Relaxed surfaces of TlAlSi2As4 (Ima2)

Miller indices refer to the conventional cell with roughly a = 13.4 Å, b = 5.7 Å, c = 10.9 Å. A slab's termination, or an adsorbate's site, needn't be the most stable one. Unless it was free, the lattice is the bulk crystal's, which may come from another functional.

A (100) slab (8 Al, 32 As, 16 Si and 8 Tl atoms), relaxed in r2SCAN+rVV10:
64
Lattice="10.7843 0 0 0 11.3836 0 0 0 27.9625" pbc="T T F"
Tl 9.586 1.683 7.3
Tl 4.194 6.855 7.3
As 1.583 1.279 8.962
As 6.993 1.53 9.016
As 3.98 4.159 9
As 9.372 4.379 9
As 1.601 7.007 9.016
As 6.975 7.259 8.962
As 4.023 9.775 9.024
As 9.415 10.146 9.024
Si 2.531 2.85 10.418
Al 5.491 2.863 10.418
Al 0.099 5.675 10.418
Si 7.923 5.688 10.418
Si 8.394 8.551 10.411
Si 3.001 11.37 10.411
Al 0.113 0.039 10.513
Si 7.984 0.006 10.501
Si 8.391 2.839 10.498
Si 2.999 5.698 10.498
Si 2.592 8.531 10.501
Al 5.505 8.498 10.513
As 3.979 1.577 11.85
As 6.949 4.157 11.91
As 1.557 4.381 11.91
As 9.371 6.961 11.85
As 7.011 9.816 11.938
As 1.619 10.105 11.938
As 9.386 1.299 11.979
As 3.994 7.239 11.979
Tl 9.425 3.977 13.981
Tl 4.033 4.561 13.981
Tl 9.451 9.598 13.981
Tl 4.059 10.323 13.981
As 9.386 1.299 15.983
As 3.994 7.239 15.983
As 7.011 9.816 16.024
As 1.619 10.105 16.024
As 3.979 1.577 16.112
As 6.949 4.157 16.052
As 1.557 4.381 16.052
As 9.371 6.961 16.112
Al 0.113 0.039 17.449
Al 5.505 8.498 17.449
Si 7.984 0.006 17.462
Si 8.391 2.839 17.464
Si 2.531 2.85 17.545
Al 5.491 2.863 17.544
Al 0.099 5.675 17.544
Si 2.999 5.698 17.464
Si 7.923 5.688 17.545
Si 2.592 8.531 17.462
Si 8.394 8.551 17.551
Si 3.001 11.37 17.551
As 6.993 1.53 18.946
As 1.601 7.007 18.946
As 4.023 9.775 18.938
As 9.415 10.146 18.938
As 1.583 1.279 19.001
As 3.98 4.159 18.963
As 9.372 4.379 18.963
As 6.975 7.259 19.001
Tl 9.586 1.683 20.662
Tl 4.194 6.855 20.662

A (100) slab (12 Al, 48 As, 24 Si and 12 Tl atoms), relaxed in r2SCAN+rVV10 with the first 36 atoms held:
96
Lattice="10.7843 0 0 0 11.3836 0 0 0 34.7438" pbc="T T F"
Tl 9.51 3.886 13.981
Tl 4.118 4.652 13.981
Tl 9.51 9.578 13.981
Tl 4.118 10.343 13.981
As 9.385 1.271 15.929
As 3.993 1.575 15.929
As 6.984 4.139 15.917
As 1.592 4.399 15.917
As 9.385 6.963 15.929
As 3.993 7.266 15.929
As 6.984 9.831 15.917
As 1.592 10.091 15.917
Al 0.108 0 17.372
Si 3.008 0 17.372
Si 7.947 0 17.372
Si 2.555 2.846 17.372
Al 5.5 2.846 17.372
Si 8.4 2.846 17.372
Al 0.108 5.692 17.372
Si 3.008 5.692 17.372
Si 7.947 5.692 17.372
Si 2.555 8.538 17.372
Al 5.5 8.538 17.372
Si 8.4 8.538 17.372
As 1.592 1.293 18.826
As 6.984 1.553 18.826
As 3.993 4.117 18.815
As 9.385 4.421 18.815
As 1.592 6.985 18.826
As 6.984 7.245 18.826
As 3.993 9.809 18.815
As 9.385 10.112 18.815
Tl 4.118 1.04 20.763
Tl 9.51 1.806 20.763
Tl 4.118 6.732 20.763
Tl 9.51 7.497 20.763
Tl 9.653 1.685 7.258
Tl 4.26 6.852 7.258
As 1.657 1.283 8.922
As 7.049 7.255 8.922
As 7.062 1.531 8.982
As 4.06 4.157 8.962
As 9.452 4.381 8.962
As 1.67 7.006 8.982
As 4.093 9.771 8.981
As 9.485 10.15 8.982
Si 2.61 2.849 10.382
Al 5.568 2.868 10.391
Al 0.176 5.67 10.391
Si 8.002 5.689 10.382
Si 8.47 8.549 10.368
Si 3.078 11.372 10.368
Al 0.188 0.038 10.47
Si 8.055 0.005 10.462
Si 8.469 2.841 10.456
Si 3.077 5.697 10.456
Si 2.663 8.533 10.462
Al 5.58 8.5 10.47
As 4.056 1.571 11.811
As 9.448 6.967 11.811
As 9.461 1.298 11.935
As 7.038 4.155 11.878
As 1.645 4.383 11.878
As 4.069 7.24 11.935
As 7.087 9.812 11.898
As 1.695 10.11 11.898
As 9.461 4.394 22.809
As 1.695 6.966 22.846
As 7.087 7.264 22.846
As 4.069 9.835 22.809
As 1.645 1.309 22.865
As 7.038 1.537 22.865
As 4.056 4.121 22.933
As 9.448 10.108 22.933
Si 8.469 2.851 24.288
Al 0.188 5.654 24.273
Si 8.055 5.687 24.281
Si 2.663 8.543 24.282
Al 5.58 8.576 24.274
Si 3.077 11.378 24.288
Al 0.176 0.022 24.353
Si 8.002 0.003 24.362
Si 2.61 2.843 24.362
Al 5.568 2.824 24.353
Si 3.078 5.703 24.376
Si 8.47 8.526 24.376
As 9.452 1.311 25.782
As 4.06 1.535 25.782
As 7.062 4.16 25.762
As 1.657 4.409 25.822
As 9.485 6.925 25.762
As 4.093 7.304 25.762
As 7.049 9.821 25.822
As 1.67 10.069 25.762
Tl 9.653 4.006 27.485
Tl 4.26 10.223 27.485
